Relaxed structures from a DFT study of PH3 adsorbed on hydroxylated bixbyite Y2O3(111), with 3.1 bridging OH per nm²

They can include metastable forms and reference structures, such as a clean host or a free molecule. Learned potentials proposed many of the starting structures, and made any amorphous part.

A slab (H15O78PY48), relaxed in r2SCAN+rVV10 with the first 49 atoms held:
142
Lattice="14.9658 0 0 -7.4829 12.9608 0 0 0 28" pbc="T T F"
H -1.825 3.313 5.002
H 5.525 9.718 5.001
H -3.696 12.884 5
H 0.259 6.599 5.153
H -1.896 9.438 5.152
H 1.629 9.884 5.155
O -1.912 3.443 5.949
O 5.454 9.578 5.948
O -3.539 12.895 5.947
O 0.044 6.606 6.089
O -1.782 9.615 6.089
O 1.737 9.692 6.09
O 3.625 6.319 6.573
O -3.821 6.657 6.573
O 0.195 12.936 6.573
O 10.947 0.073 6.771
O 9.253 3.142 6.771
O 2.075 3.438 6.77
O 5.58 3.372 6.772
O 7.615 6.438 6.772
O 9.425 9.44 6.77
Y -1.958 5.545 7.085
Y 3.656 8.487 7.086
Y -1.699 11.879 7.085
Y 3.739 2.058 7.239
Y 7.326 2.067 7.162
Y 11.31 2.204 7.24
Y 9.509 5.306 7.162
Y 5.612 5.577 7.162
Y 7.397 8.688 7.24
Y 1.765 5.472 7.426
Y -0.001 8.637 7.362
Y -3.624 8.691 7.426
Y 1.857 11.748 7.427
Y 0.221 2.395 7.503
Y -5.519 11.567 7.505
Y 5.295 11.95 7.504
O 1.839 0.818 7.775
O 13.335 1.179 7.775
O 7.274 10.954 7.776
O 5.481 0.798 8.087
O 11.531 4.343 8.086
O -0.264 4.528 8.118
O 5.435 7.81 8.087
O 3.69 10.464 8.118
O -3.429 10.92 8.118
O -1.657 7.545 8.301
O 1.773 7.75 8.301
O -0.12 10.617 8.302
O 7.57 2.315 9.307
O 5.7 5.242 9.308
O 9.171 5.394 9.307
O 11.026 1.926 9.477
O 3.639 2.444 9.478
O 7.778 8.581 9.477
O 2.044 5.157 9.643
O -4.04 8.608 9.644
O 1.992 12.151 9.643
O 0.229 2.147 9.734
O -5.734 11.682 9.736
O 5.506 12.081 9.734
Y 2.101 0.943 10.112
Y 13.094 1.343 10.111
Y 7.253 10.663 10.113
Y 5.614 1.344 10.188
Y 10.991 4.19 10.188
Y 5.836 7.421 10.189
Y 0.004 4.32 10.324
Y -3.736 10.788 10.331
Y 3.735 10.801 10.322
Y 7.481 4.318 10.36
Y 9.13 1.217 10.484
Y 3.97 4.442 10.488
Y 1.873 7.292 10.534
Y 9.343 7.294 10.484
Y -2.107 7.687 10.536
Y 0.224 10.938 10.534
O -0.227 6.485 10.909
O 1.975 9.518 10.906
O -1.745 9.905 10.911
O 4.026 0.021 11.012
O 12.93 3.47 11.01
O 5.49 9.459 11.011
O 7.185 0.068 11.184
O 11.312 6.187 11.185
O 3.941 6.704 11.191
O 5.783 3.23 11.394
O 9.272 3.391 11.392
O 7.385 6.33 11.392
O 13.182 0.865 12.35
O 1.642 1.106 12.35
O 7.619 10.98 12.351
O 0.27 4.123 12.533
O -4.039 10.654 12.544
O 3.772 11.133 12.531
O 9.535 0.83 12.584
O 3.432 4.286 12.587
O 9.471 7.838 12.58
O -1.852 7.797 12.844
O 0.211 10.668 12.843
O 1.634 7.464 12.856
Y -0.216 6.244 13.144
Y 2.178 9.656 13.141
Y -1.762 3.158 13.217
Y 5.625 9.854 13.217
Y -1.954 10.008 13.171
Y -3.865 12.898 13.218
Y 7.483 12.957 13.286
Y 3.649 6.431 13.425
Y -3.746 6.576 13.423
Y 0.083 12.917 13.415
Y 9.355 3.054 13.543
Y 5.447 3.331 13.544
Y 7.639 6.572 13.543
Y 11.319 0.147 13.568
Y 1.95 3.081 13.572
Y 9.178 9.72 13.574
O 7.347 2.197 13.926
O -2.069 5.195 13.881
O 9.385 5.262 13.924
O 5.703 5.499 13.927
O 4.007 8.572 13.882
O -1.943 12.154 13.883
O 3.809 1.967 14.099
O 11.353 2.312 14.099
O 7.278 8.671 14.096
O -0.049 2.03 14.563
O 5.742 11.901 14.564
O -5.7 11.982 14.565
O 1.884 5.214 14.707
O -3.957 8.678 14.716
O 2.02 11.982 14.714
H -0.284 2.041 15.495
H 5.853 11.692 15.495
H -5.578 12.181 15.496
H 1.805 5.33 15.657
H -3.772 8.695 15.658
H 2 11.875 15.668
H 0.923 9.11 15.884
P -0.43 9.546 15.911
H -0.146 10.765 16.568
H -0.731 8.827 17.097

A slab (H15O78PY48), relaxed in r2SCAN+rVV10 with the first 49 atoms held:
142
Lattice="14.9658 0 0 -7.4829 12.9608 0 0 0 28" pbc="T T F"
H -1.825 3.313 5.002
H 5.525 9.718 5.001
H -3.696 12.884 5
H 0.259 6.599 5.153
H -1.896 9.438 5.152
H 1.629 9.884 5.155
O -1.912 3.443 5.949
O 5.454 9.578 5.948
O -3.539 12.895 5.947
O 0.044 6.606 6.089
O -1.782 9.615 6.089
O 1.737 9.692 6.09
O 3.625 6.319 6.573
O -3.821 6.657 6.573
O 0.195 12.936 6.573
O 10.947 0.073 6.771
O 9.253 3.142 6.771
O 2.075 3.438 6.77
O 5.58 3.372 6.772
O 7.615 6.438 6.772
O 9.425 9.44 6.77
Y -1.958 5.545 7.085
Y 3.656 8.487 7.086
Y -1.699 11.879 7.085
Y 3.739 2.058 7.239
Y 7.326 2.067 7.162
Y 11.31 2.204 7.24
Y 9.509 5.306 7.162
Y 5.612 5.577 7.162
Y 7.397 8.688 7.24
Y 1.765 5.472 7.426
Y -0.001 8.637 7.362
Y -3.624 8.691 7.426
Y 1.857 11.748 7.427
Y 0.221 2.395 7.503
Y -5.519 11.567 7.505
Y 5.295 11.95 7.504
O 1.839 0.818 7.775
O 13.335 1.179 7.775
O 7.274 10.954 7.776
O 5.481 0.798 8.087
O 11.531 4.343 8.086
O -0.264 4.528 8.118
O 5.435 7.81 8.087
O 3.69 10.464 8.118
O -3.429 10.92 8.118
O -1.657 7.545 8.301
O 1.773 7.75 8.301
O -0.12 10.617 8.302
O 7.572 2.318 9.306
O 5.706 5.242 9.307
O 9.177 5.399 9.309
O 11.027 1.93 9.477
O 3.64 2.443 9.477
O 7.782 8.582 9.479
O 2.046 5.153 9.642
O -4.036 8.607 9.645
O 1.993 12.151 9.645
O 0.228 2.146 9.734
O -5.737 11.684 9.735
O 5.501 12.079 9.736
Y 2.101 0.945 10.112
Y 13.092 1.341 10.111
Y 7.25 10.664 10.113
Y 5.617 1.344 10.188
Y 10.995 4.192 10.189
Y 5.841 7.421 10.188
Y 0.005 4.319 10.322
Y -3.742 10.792 10.323
Y 3.728 10.796 10.333
Y 7.484 4.319 10.36
Y 9.13 1.218 10.484
Y 3.974 4.441 10.486
Y 1.88 7.29 10.532
Y 9.348 7.297 10.489
Y -2.098 7.687 10.536
Y 0.23 10.94 10.535
O -0.227 6.482 10.908
O 1.968 9.514 10.91
O -1.752 9.909 10.907
O 4.026 0.023 11.012
O 12.931 3.47 11.011
O 5.489 9.458 11.014
O 7.186 0.07 11.184
O 11.324 6.192 11.193
O 3.952 6.697 11.184
O 5.786 3.231 11.392
O 9.276 3.395 11.393
O 7.393 6.333 11.395
O 13.182 0.863 12.35
O 1.643 1.105 12.352
O 7.62 10.979 12.352
O 0.274 4.117 12.53
O -4.046 10.661 12.533
O 3.757 11.122 12.548
O 9.535 0.834 12.581
O 3.436 4.282 12.586
O 9.483 7.84 12.588
O 1.655 7.437 12.827
O 0.198 10.67 12.834
O -1.823 7.812 12.867
Y -0.196 6.235 13.146
Y -1.967 10.025 13.138
Y -1.761 3.156 13.216
Y 2.155 9.631 13.171
Y 5.616 9.851 13.22
Y -3.867 12.903 13.219
Y 7.48 12.956 13.287
Y 3.659 6.426 13.417
Y -3.732 6.581 13.428
Y 0.085 12.915 13.421
Y 9.358 3.054 13.543
Y 5.451 3.329 13.543
Y 7.647 6.572 13.545
Y 11.312 0.144 13.572
Y 1.951 3.078 13.57
Y 9.176 9.726 13.573
O 7.35 2.199 13.925
O -2.058 5.198 13.881
O 9.399 5.267 13.928
O 5.714 5.495 13.926
O 4.01 8.561 13.883
O -1.947 12.147 13.888
O 3.811 1.967 14.101
O 11.355 2.314 14.098
O 7.282 8.672 14.098
O -0.048 2.03 14.563
O 5.743 11.9 14.565
O -5.699 11.982 14.564
O 1.868 5.222 14.702
O -3.907 8.718 14.709
O 2.003 12.039 14.727
H -0.285 2.038 15.494
H 5.854 11.692 15.496
H -5.574 12.181 15.496
H 1.798 5.322 15.655
H -3.76 8.729 15.658
H 1.954 11.918 15.678
P 0.379 8.874 15.784
H -0.844 9.582 15.933
H -0.218 7.604 16.013
H 0.752 9.049 17.141

A slab (H15O78PY48), relaxed in r2SCAN+rVV10 with the first 49 atoms held:
142
Lattice="14.9658 0 0 -7.4829 12.9608 0 0 0 28" pbc="T T F"
H -1.825 3.313 5.002
H 5.525 9.718 5.001
H -3.696 12.884 5
H 0.259 6.599 5.153
H -1.896 9.438 5.152
H 1.629 9.884 5.155
O -1.912 3.443 5.949
O 5.454 9.578 5.948
O -3.539 12.895 5.947
O 0.044 6.606 6.089
O -1.782 9.615 6.089
O 1.737 9.692 6.09
O 3.625 6.319 6.573
O -3.821 6.657 6.573
O 0.195 12.936 6.573
O 10.947 0.073 6.771
O 9.253 3.142 6.771
O 2.075 3.438 6.77
O 5.58 3.372 6.772
O 7.615 6.438 6.772
O 9.425 9.44 6.77
Y -1.958 5.545 7.085
Y 3.656 8.487 7.086
Y -1.699 11.879 7.085
Y 3.739 2.058 7.239
Y 7.326 2.067 7.162
Y 11.31 2.204 7.24
Y 9.509 5.306 7.162
Y 5.612 5.577 7.162
Y 7.397 8.688 7.24
Y 1.765 5.472 7.426
Y -0.001 8.637 7.362
Y -3.624 8.691 7.426
Y 1.857 11.748 7.427
Y 0.221 2.395 7.503
Y -5.519 11.567 7.505
Y 5.295 11.95 7.504
O 1.839 0.818 7.775
O 13.335 1.179 7.775
O 7.274 10.954 7.776
O 5.481 0.798 8.087
O 11.531 4.343 8.086
O -0.264 4.528 8.118
O 5.435 7.81 8.087
O 3.69 10.464 8.118
O -3.429 10.92 8.118
O -1.657 7.545 8.301
O 1.773 7.75 8.301
O -0.12 10.617 8.302
O 7.571 2.314 9.308
O 5.703 5.242 9.308
O 9.173 5.395 9.308
O 11.026 1.926 9.478
O 3.64 2.443 9.478
O 7.78 8.581 9.478
O 2.045 5.155 9.643
O -4.039 8.607 9.643
O 1.992 12.15 9.644
O 0.229 2.148 9.734
O -5.736 11.684 9.735
O 5.505 12.081 9.735
Y 2.101 0.945 10.112
Y 13.094 1.343 10.112
Y 7.252 10.663 10.113
Y 5.615 1.343 10.188
Y 10.992 4.188 10.188
Y 5.839 7.421 10.189
Y 0.005 4.322 10.325
Y -3.74 10.791 10.325
Y 3.734 10.799 10.325
Y 7.482 4.317 10.36
Y 9.129 1.215 10.487
Y 3.973 4.441 10.487
Y 1.877 7.292 10.534
Y 9.345 7.294 10.487
Y -2.105 7.684 10.534
Y 0.225 10.937 10.535
O -0.225 6.487 10.909
O 1.974 9.518 10.909
O -1.752 9.907 10.91
O 4.025 0.022 11.011
O 12.931 3.471 11.011
O 5.491 9.458 11.012
O 7.185 0.064 11.187
O 11.314 6.186 11.187
O 3.947 6.701 11.187
O 5.784 3.23 11.393
O 9.273 3.39 11.393
O 7.39 6.331 11.393
O 13.182 0.865 12.351
O 1.642 1.107 12.351
O 7.621 10.98 12.352
O 0.272 4.126 12.534
O -4.045 10.657 12.534
O 3.77 11.13 12.534
O 9.533 0.827 12.586
O 3.434 4.286 12.586
O 9.479 7.839 12.586
O 1.647 7.456 12.842
O -1.847 7.801 12.842
O 0.198 10.655 12.843
Y -0.207 6.247 13.149
Y 2.172 9.654 13.149
Y -1.761 3.159 13.218
Y 5.623 9.852 13.219
Y -1.968 10.011 13.15
Y -3.865 12.901 13.218
Y 7.482 12.958 13.288
Y 3.656 6.43 13.421
Y -3.741 6.575 13.421
Y 0.083 12.908 13.421
Y 9.354 3.051 13.544
Y 5.45 3.329 13.544
Y 7.643 6.572 13.544
Y 11.317 0.144 13.571
Y 1.951 3.083 13.572
Y 9.178 9.726 13.572
O 7.347 2.192 13.924
O -2.063 5.2 13.882
O 9.391 5.263 13.923
O 5.71 5.497 13.923
O 4.006 8.571 13.884
O -1.946 12.142 13.882
O 3.811 1.967 14.096
O 11.353 2.312 14.096
O 7.283 8.672 14.096
O -0.049 2.032 14.563
O 5.743 11.899 14.563
O -5.698 11.982 14.563
O 1.883 5.222 14.706
O -3.898 8.717 14.704
O 2.017 11.971 14.703
H -0.282 2.04 15.495
H 0.971 7.963 15.452
H -1.085 8.147 15.466
H 0.101 9.836 15.461
H 5.847 11.693 15.496
H -5.571 12.177 15.495
H 1.81 5.326 15.659
H -3.767 8.725 15.656
H 1.965 11.857 15.656
P 0.001 8.647 16.248

A slab (H15O78PY48), relaxed in r2SCAN+rVV10 with the first 49 atoms held:
142
Lattice="14.9658 0 0 -7.4829 12.9608 0 0 0 28" pbc="T T F"
H -1.825 3.313 5.002
H 5.525 9.718 5.001
H -3.696 12.884 5
H 0.259 6.599 5.153
H -1.896 9.438 5.152
H 1.629 9.884 5.155
O -1.912 3.443 5.949
O 5.454 9.578 5.948
O -3.539 12.895 5.947
O 0.044 6.606 6.089
O -1.782 9.615 6.089
O 1.737 9.692 6.09
O 3.625 6.319 6.573
O -3.821 6.657 6.573
O 0.195 12.936 6.573
O 10.947 0.073 6.771
O 9.253 3.142 6.771
O 2.075 3.438 6.77
O 5.58 3.372 6.772
O 7.615 6.438 6.772
O 9.425 9.44 6.77
Y -1.958 5.545 7.085
Y 3.656 8.487 7.086
Y -1.699 11.879 7.085
Y 3.739 2.058 7.239
Y 7.326 2.067 7.162
Y 11.31 2.204 7.24
Y 9.509 5.306 7.162
Y 5.612 5.577 7.162
Y 7.397 8.688 7.24
Y 1.765 5.472 7.426
Y -0.001 8.637 7.362
Y -3.624 8.691 7.426
Y 1.857 11.748 7.427
Y 0.221 2.395 7.503
Y -5.519 11.567 7.505
Y 5.295 11.95 7.504
O 1.839 0.818 7.775
O 13.335 1.179 7.775
O 7.274 10.954 7.776
O 5.481 0.798 8.087
O 11.531 4.343 8.086
O -0.264 4.528 8.118
O 5.435 7.81 8.087
O 3.69 10.464 8.118
O -3.429 10.92 8.118
O -1.657 7.545 8.301
O 1.773 7.75 8.301
O -0.12 10.617 8.302
O 7.573 2.31 9.308
O 5.705 5.24 9.307
O 9.172 5.393 9.307
O 11.026 1.925 9.478
O 3.642 2.441 9.477
O 7.78 8.581 9.477
O 2.044 5.154 9.644
O -4.04 8.607 9.643
O 1.991 12.147 9.644
O 0.229 2.15 9.735
O -5.737 11.684 9.735
O 5.505 12.081 9.734
Y 2.101 0.946 10.112
Y 13.095 1.344 10.112
Y 7.252 10.663 10.112
Y 5.617 1.339 10.189
Y 10.991 4.186 10.187
Y 5.838 7.419 10.188
Y 0.004 4.327 10.331
Y -3.743 10.79 10.322
Y 3.736 10.799 10.324
Y 7.483 4.315 10.36
Y 9.13 1.213 10.488
Y 3.974 4.44 10.484
Y 1.876 7.288 10.536
Y 9.343 7.293 10.484
Y -2.106 7.681 10.534
Y 0.227 10.932 10.535
O -0.227 6.493 10.91
O 1.976 9.517 10.909
O -1.752 9.908 10.907
O 4.026 0.021 11.011
O 12.931 3.471 11.011
O 5.491 9.458 11.011
O 7.186 0.056 11.191
O 11.311 6.184 11.184
O 3.948 6.698 11.185
O 5.787 3.226 11.392
O 9.273 3.388 11.394
O 7.389 6.33 11.392
O 13.183 0.865 12.351
O 1.643 1.103 12.351
O 7.62 10.979 12.351
O 0.272 4.131 12.544
O -4.048 10.656 12.531
O 3.772 11.128 12.533
O 9.534 0.825 12.587
O 3.438 4.279 12.579
O 9.476 7.838 12.583
O 1.652 7.454 12.844
O -1.865 7.805 12.843
O 0.198 10.639 12.856
Y 2.179 9.647 13.144
Y -1.973 10.015 13.141
Y -1.759 3.16 13.217
Y -0.213 6.26 13.17
Y 5.624 9.852 13.217
Y -3.867 12.9 13.217
Y 7.482 12.958 13.287
Y 3.657 6.423 13.423
Y -3.75 6.57 13.415
Y 0.085 12.902 13.425
Y 9.354 3.047 13.544
Y 5.451 3.325 13.543
Y 7.64 6.57 13.543
Y 11.319 0.144 13.572
Y 1.956 3.083 13.573
Y 9.174 9.724 13.568
O 7.348 2.185 13.927
O -2.076 5.196 13.881
O 9.385 5.26 13.926
O 5.712 5.492 13.924
O 4.013 8.567 13.881
O -1.948 12.141 13.882
O 3.813 1.962 14.096
O 11.354 2.311 14.098
O 7.282 8.671 14.099
O -0.047 2.03 14.565
O 5.744 11.899 14.564
O -5.698 11.979 14.564
O 1.945 5.189 14.717
O -3.912 8.712 14.714
O 2.021 11.983 14.706
H -0.281 2.037 15.497
H 5.852 11.69 15.496
H -5.572 12.178 15.495
H 1.838 5.339 15.659
H -3.81 8.748 15.669
H 1.96 11.852 15.656
P -0.576 7.809 15.91
H -0.861 9.202 15.884
H -1.776 7.453 16.567
H 0.198 7.897 17.096
